Relaxed structures from a DFT study of Sc on Al's site in AlN (P63mc)

They can include metastable forms and reference structures, such as a clean host or a free molecule. Learned potentials proposed many of the starting structures, and made any amorphous part.

A periodic cell (Al79N80Sc), relaxed in HSE06:
160
Lattice="-12.419 0 0 6.2095 -5.3776 9.9362 -1.5524 13.4439 0" pbc="T T T"
Al -12.42 1.793 0.001
Al -9.312 1.792 0.003
Al -10.862 4.472 0
Al -7.762 4.481 0.003
Al -4.659 4.484 0.004
Al -1.558 4.473 0.001
Al -6.21 7.17 0.001
Al -7.756 9.857 0
Al -4.664 9.858 0
Al -9.31 12.556 0.003
Al -3.109 12.556 0.002
N 0 7.008 1.848
N -10.73 9.939 1.849
N -1.689 9.94 1.849
N -10.866 -0.9 1.898
N -7.741 -0.868 1.899
N -4.659 -0.89 1.897
N -1.573 -0.867 1.897
N -9.309 1.785 1.901
N -6.205 1.803 1.898
N -3.116 1.793 1.898
N 0 1.787 1.898
N -10.851 4.446 1.897
N -1.568 4.447 1.898
N -7.761 4.48 1.901
N -4.659 4.485 1.901
N -9.316 7.17 1.899
N -6.21 7.168 1.901
N -3.103 7.171 1.9
N -7.736 9.862 1.895
N -4.684 9.863 1.896
Sc 0 8.962 2.417
Al -10.866 0.896 2.483
Al -7.75 0.909 2.489
Al -4.662 0.897 2.485
Al -1.562 0.911 2.484
Al -9.304 3.572 2.489
Al -6.208 3.59 2.488
Al -3.118 3.576 2.489
Al 0 3.577 2.482
Al -10.852 6.228 2.482
Al -1.567 6.229 2.482
Al -7.762 6.271 2.487
Al -4.658 6.274 2.487
Al -9.274 8.971 2.483
Al -6.21 8.96 2.488
Al -3.146 8.972 2.483
Al -10.837 11.687 2.483
Al -7.757 11.654 2.481
Al -4.663 11.656 2.48
Al -1.583 11.687 2.483
N -9.312 -1.788 4.382
N -6.21 -1.794 4.38
N -3.106 -1.792 4.38
N -0.004 -1.788 4.383
N -7.758 0.901 4.388
N -4.661 0.897 4.386
N -1.555 0.9 4.382
N 1.552 0.896 4.38
N -9.31 3.584 4.388
N -6.21 3.587 4.388
N -3.111 3.585 4.388
N 0 3.584 4.38
N -7.763 6.272 4.386
N -4.657 6.274 4.386
N -1.553 6.27 4.381
N 1.552 6.269 4.381
N -9.312 8.964 4.383
N -6.21 8.962 4.385
N -3.108 8.965 4.382
N -0.001 8.963 4.484
Al -7.758 -0.894 4.968
Al -4.658 -0.898 4.966
Al -1.556 -0.892 4.969
Al 1.551 -0.896 4.968
Al -9.315 1.79 4.967
Al -6.209 1.797 4.977
Al -3.107 1.792 4.968
Al -0.001 1.792 4.967
Al -7.76 4.481 4.976
Al -4.66 4.482 4.977
Al -1.554 4.478 4.968
Al 1.552 4.477 4.968
Al -9.317 7.171 4.967
Al -6.21 7.171 4.968
Al -3.103 7.172 4.967
Al -0.001 7.156 4.993
Al -7.76 9.86 4.972
Al -4.66 9.861 4.971
Al -1.564 9.867 4.993
Al 1.563 9.867 4.992
N -6.209 -3.585 6.868
N -3.106 -3.585 6.867
N -0.01 -3.577 6.884
N 3.113 -3.579 6.883
N -7.761 -0.898 6.864
N -4.657 -0.9 6.863
N -1.554 -0.894 6.867
N 1.551 -0.897 6.866
N -6.209 1.797 6.881
N -3.103 1.79 6.862
N 0 1.791 6.865
N 3.102 1.789 6.861
N -7.759 4.48 6.88
N -4.661 4.481 6.88
N -1.552 4.48 6.863
N 1.551 4.48 6.863
N -9.318 7.172 6.864
N -6.21 7.174 6.862
N -3.101 7.173 6.864
N -0.001 7.158 6.884
Al -7.768 0.892 7.445
Al -4.651 0.891 7.445
Al -3.1 3.581 7.445
Al 0 3.584 7.45
Al 3.098 3.58 7.445
Al -7.763 6.282 7.445
Al -4.656 6.283 7.445
Al -0.001 8.963 7.442
Al -6.21 -1.793 7.453
Al -3.104 -1.793 7.452
Al -0.002 -1.787 7.46
Al 3.104 -1.789 7.458
Al -1.552 0.897 7.453
Al 1.55 0.895 7.453
Al -6.21 3.586 7.479
Al -1.555 6.27 7.458
Al 1.554 6.27 7.458
Al -6.209 8.965 7.454
Al -3.108 8.964 7.458
Al 3.107 8.964 7.458
N 1.55 -4.481 9.346
N -3.101 -1.796 9.349
N -4.644 0.884 9.336
N 4.643 0.885 9.336
N -3.092 3.578 9.335
N -0.001 3.582 9.345
N 3.09 3.579 9.335
N -7.765 6.292 9.336
N -4.655 6.292 9.336
N -4.657 -4.478 9.352
N -1.551 -4.477 9.352
N 4.655 -4.476 9.353
N -6.21 -1.792 9.351
N 0 -1.788 9.355
N 3.099 -1.792 9.352
N -1.551 0.895 9.351
N 1.55 0.896 9.351
N -6.21 3.585 9.407
N -1.555 6.272 9.354
N 1.553 6.273 9.354
Al 0.002 -3.582 9.935
Al 3.099 -3.584 9.935
Al -6.21 1.747 9.912
Al -3.104 1.791 9.933
Al 3.102 1.791 9.933
Al -4.619 4.504 9.912
Al 4.618 4.505 9.912
Al -6.21 7.173 9.933
Al -0.001 7.173 9.934

A periodic cell (Al79N80Sc), relaxed in DD-r2SCAN (23.6% exact exchange):
160
Lattice="-12.3744 0 0 6.1872 -5.3583 9.9012 -1.5468 13.3956 0" pbc="T T T"
Al -12.375 1.786 0.001
Al -9.279 1.785 0.002
Al -10.822 4.455 -0.001
Al -7.734 4.465 0.002
Al -4.642 4.467 0.003
Al -1.552 4.457 0.001
Al -6.188 7.144 0
Al -7.728 9.821 -0.001
Al -4.648 9.822 -0.001
Al -9.277 12.511 0.002
Al -3.098 12.511 0.001
N 0 6.978 1.84
N -10.688 9.905 1.841
N -1.686 9.906 1.84
N -10.827 -0.897 1.891
N -7.713 -0.864 1.891
N -4.642 -0.887 1.889
N -1.567 -0.864 1.89
N -9.275 1.779 1.894
N -6.183 1.797 1.891
N -3.105 1.787 1.891
N 0 1.78 1.891
N -10.812 4.43 1.889
N -1.562 4.43 1.891
N -7.733 4.464 1.894
N -4.643 4.469 1.894
N -9.283 7.143 1.892
N -6.188 7.142 1.894
N -3.092 7.145 1.892
N -7.708 9.826 1.888
N -4.667 9.827 1.888
Sc -0.001 8.929 2.404
Al -10.827 0.892 2.474
Al -7.722 0.906 2.48
Al -4.645 0.894 2.476
Al -1.557 0.907 2.475
Al -9.271 3.558 2.48
Al -6.186 3.577 2.479
Al -3.107 3.562 2.479
Al 0 3.563 2.472
Al -10.813 6.205 2.473
Al -7.734 6.248 2.477
Al -1.562 6.206 2.473
Al -4.642 6.251 2.478
Al -9.24 8.939 2.474
Al -6.188 8.928 2.479
Al -3.135 8.94 2.474
Al -10.797 11.645 2.474
Al -7.729 11.612 2.471
Al -4.647 11.614 2.471
Al -1.578 11.645 2.474
N -9.278 -1.782 4.366
N -6.187 -1.787 4.364
N -3.095 -1.786 4.364
N -0.004 -1.782 4.367
N -7.73 0.897 4.372
N -4.644 0.894 4.37
N -1.549 0.897 4.366
N 1.546 0.892 4.364
N -9.277 3.57 4.372
N -6.187 3.574 4.372
N -3.1 3.572 4.372
N 0 3.57 4.364
N -7.735 6.25 4.37
N -1.548 6.247 4.365
N 1.546 6.246 4.365
N -4.64 6.251 4.37
N -9.278 8.932 4.367
N -6.188 8.93 4.369
N -3.097 8.932 4.366
N -0.001 8.93 4.469
Al -4.642 -0.895 4.948
Al -9.282 1.783 4.949
Al -0.001 1.785 4.949
Al -1.548 4.461 4.95
Al -9.284 7.145 4.949
Al -6.188 7.145 4.95
Al -3.091 7.146 4.949
Al -7.73 -0.892 4.95
Al -1.551 -0.889 4.951
Al 1.546 -0.894 4.95
Al -6.186 1.791 4.96
Al -3.095 1.785 4.95
Al -7.732 4.464 4.959
Al -4.643 4.466 4.959
Al 1.547 4.461 4.95
Al -0.001 7.13 4.975
Al -7.732 9.824 4.954
Al -4.643 9.825 4.953
Al -1.559 9.831 4.975
Al 1.557 9.831 4.974
N -6.186 -3.572 6.843
N -3.095 -3.573 6.842
N -7.733 -0.895 6.839
N -4.641 -0.898 6.838
N -1.548 -0.892 6.842
N 1.546 -0.894 6.842
N -3.092 1.783 6.837
N 0 1.784 6.84
N 3.09 1.782 6.837
N -1.546 4.464 6.838
N 1.545 4.464 6.838
N -9.285 7.146 6.839
N -6.187 7.148 6.837
N -3.09 7.147 6.839
N -0.01 -3.565 6.859
N 3.102 -3.566 6.858
N -6.187 1.79 6.856
N -7.731 4.463 6.855
N -4.644 4.464 6.855
N -0.001 7.132 6.859
Al -6.187 -1.787 7.426
Al -3.093 -1.787 7.426
Al -0.002 -1.781 7.433
Al 3.093 -1.783 7.431
Al -7.74 0.889 7.419
Al -4.634 0.887 7.419
Al -1.547 0.893 7.426
Al 1.545 0.892 7.426
Al -3.088 3.567 7.418
Al 0 3.57 7.423
Al 3.087 3.567 7.418
Al -1.55 6.247 7.432
Al 1.549 6.247 7.432
Al -7.736 6.26 7.418
Al -4.64 6.26 7.418
Al -6.187 8.932 7.427
Al -3.097 8.932 7.432
Al -0.001 8.93 7.416
Al 3.096 8.932 7.432
Al -6.187 3.573 7.452
N -4.64 -4.462 9.318
N -1.546 -4.461 9.319
N 1.544 -4.465 9.313
N 4.639 -4.46 9.319
N -6.188 -1.786 9.318
N -3.089 -1.79 9.315
N 0 -1.782 9.321
N 3.088 -1.786 9.318
N -4.627 0.88 9.302
N -1.546 0.891 9.318
N 1.544 0.893 9.317
N 4.626 0.881 9.303
N -3.08 3.565 9.301
N -0.001 3.569 9.311
N 3.079 3.565 9.301
N -1.55 6.249 9.321
N -7.738 6.269 9.302
N -4.638 6.269 9.302
N 1.548 6.25 9.321
N -6.188 3.572 9.376
Al 0.002 -3.569 9.899
Al 3.088 -3.572 9.899
Al -6.187 1.739 9.876
Al -3.092 1.784 9.898
Al 3.091 1.785 9.898
Al -4.602 4.488 9.876
Al 4.601 4.489 9.876
Al -6.188 7.147 9.897
Al -0.001 7.146 9.899

A periodic cell (Al79N80Sc), relaxed in r2SCAN:
160
Lattice="-12.4284 0 0 6.2142 -5.3816 9.9578 -1.5535 13.4541 0" pbc="T T T"
Al -12.429 1.794 0.002
Al -9.319 1.793 0.003
Al -6.212 1.797 -0.001
Al -10.87 4.475 0
Al -7.768 4.484 0.003
Al -4.662 4.487 0.004
Al -1.559 4.477 0.002
Al -6.215 7.175 0.001
Al -7.762 9.864 0
Al -4.667 9.865 0
Al -9.318 12.565 0.003
Al -3.112 12.565 0.002
N 0 7.011 1.85
N -10.875 -0.9 1.9
N -7.747 -0.869 1.901
N -4.662 -0.892 1.899
N -1.574 -0.869 1.9
N -9.316 1.787 1.904
N -6.21 1.804 1.901
N -3.118 1.794 1.9
N 0 1.789 1.901
N -10.859 4.45 1.899
N -7.767 4.483 1.904
N -4.663 4.488 1.904
N -1.569 4.451 1.901
N -9.323 7.174 1.902
N -6.215 7.173 1.903
N -3.106 7.176 1.902
N -10.737 9.947 1.851
N -7.743 9.868 1.898
N -4.687 9.87 1.898
N -1.692 9.948 1.85
Sc 0 8.968 2.424
Al -10.874 0.897 2.489
Al -7.756 0.909 2.494
Al -4.665 0.898 2.491
Al -1.563 0.911 2.49
Al -9.312 3.574 2.495
Al -6.213 3.592 2.494
Al -3.12 3.578 2.494
Al 0 3.579 2.487
Al -10.861 6.233 2.488
Al -1.568 6.234 2.488
Al -7.768 6.275 2.492
Al -4.662 6.278 2.493
Al -9.282 8.977 2.489
Al -6.215 8.967 2.494
Al -3.148 8.978 2.489
Al -10.846 11.695 2.489
Al -7.763 11.662 2.486
Al -4.667 11.665 2.486
Al -1.583 11.695 2.489
N -9.319 -1.79 4.39
N -6.214 -1.795 4.388
N -3.108 -1.793 4.388
N -0.004 -1.79 4.391
N -7.764 0.901 4.396
N -4.664 0.898 4.394
N -1.556 0.901 4.39
N 1.553 0.896 4.388
N -9.318 3.586 4.396
N -6.214 3.59 4.395
N -3.113 3.587 4.395
N 0 3.586 4.388
N -7.769 6.277 4.394
N -4.661 6.278 4.394
N -1.555 6.274 4.389
N 1.553 6.274 4.389
N -9.319 8.971 4.391
N -6.215 8.969 4.393
N -3.111 8.971 4.39
N -0.001 8.969 4.496
Al -7.764 -0.896 4.98
Al -4.662 -0.899 4.977
Al -1.558 -0.893 4.98
Al 1.553 -0.897 4.98
Al -9.322 1.791 4.979
Al -6.213 1.798 4.988
Al -3.109 1.793 4.979
Al -0.001 1.793 4.979
Al -7.766 4.484 4.987
Al -4.664 4.485 4.988
Al -1.555 4.481 4.979
Al 1.553 4.48 4.979
Al -9.324 7.176 4.978
Al -6.215 7.176 4.979
Al -3.105 7.177 4.978
Al -0.001 7.161 5.004
Al -7.766 9.867 4.983
Al -4.664 9.868 4.982
Al -1.566 9.874 5.004
Al 1.564 9.874 5.003
N -6.213 -3.588 6.882
N -3.108 -3.588 6.88
N -0.01 -3.581 6.897
N 3.116 -3.582 6.896
N -7.767 -0.899 6.877
N -4.661 -0.901 6.876
N -1.555 -0.896 6.88
N 1.553 -0.898 6.88
N -6.214 1.798 6.893
N -3.106 1.791 6.875
N 0 1.792 6.878
N 3.104 1.79 6.875
N -7.765 4.483 6.892
N -4.664 4.484 6.893
N -1.553 4.483 6.876
N 1.552 4.483 6.876
N -9.325 7.177 6.877
N -6.214 7.179 6.875
N -3.103 7.178 6.877
N 0 7.163 6.898
Al -6.214 -1.794 7.47
Al -3.106 -1.795 7.469
Al -0.002 -1.789 7.476
Al 3.107 -1.79 7.475
Al -7.774 0.893 7.462
Al -4.655 0.891 7.462
Al -1.553 0.897 7.469
Al 1.551 0.896 7.469
Al -6.214 3.588 7.494
Al -3.102 3.583 7.461
Al 0 3.586 7.467
Al 3.101 3.583 7.461
Al -7.769 6.287 7.462
Al -4.66 6.287 7.462
Al -1.556 6.274 7.475
Al 1.555 6.275 7.475
Al -6.214 8.971 7.47
Al -3.11 8.97 7.475
Al -0.001 8.969 7.459
Al 3.109 8.971 7.475
N -4.66 -4.481 9.37
N -1.553 -4.481 9.371
N 1.551 -4.485 9.365
N 4.659 -4.48 9.371
N -6.215 -1.794 9.37
N -3.103 -1.798 9.367
N 0 -1.79 9.373
N 3.101 -1.793 9.371
N -4.648 0.885 9.355
N -1.552 0.895 9.37
N 1.551 0.897 9.369
N 4.647 0.886 9.355
N -6.215 3.588 9.425
N -3.094 3.581 9.354
N -0.001 3.585 9.364
N 3.093 3.581 9.354
N -7.771 6.296 9.354
N -4.658 6.296 9.355
N -1.556 6.277 9.373
N 1.555 6.278 9.373
Al -6.214 1.749 9.934
Al -4.624 4.507 9.934
Al 4.623 4.507 9.934
Al 3.101 -3.587 9.957
Al -3.106 1.792 9.955
Al 3.105 1.792 9.955
Al -6.215 7.178 9.955
Al -0.001 7.178 9.956
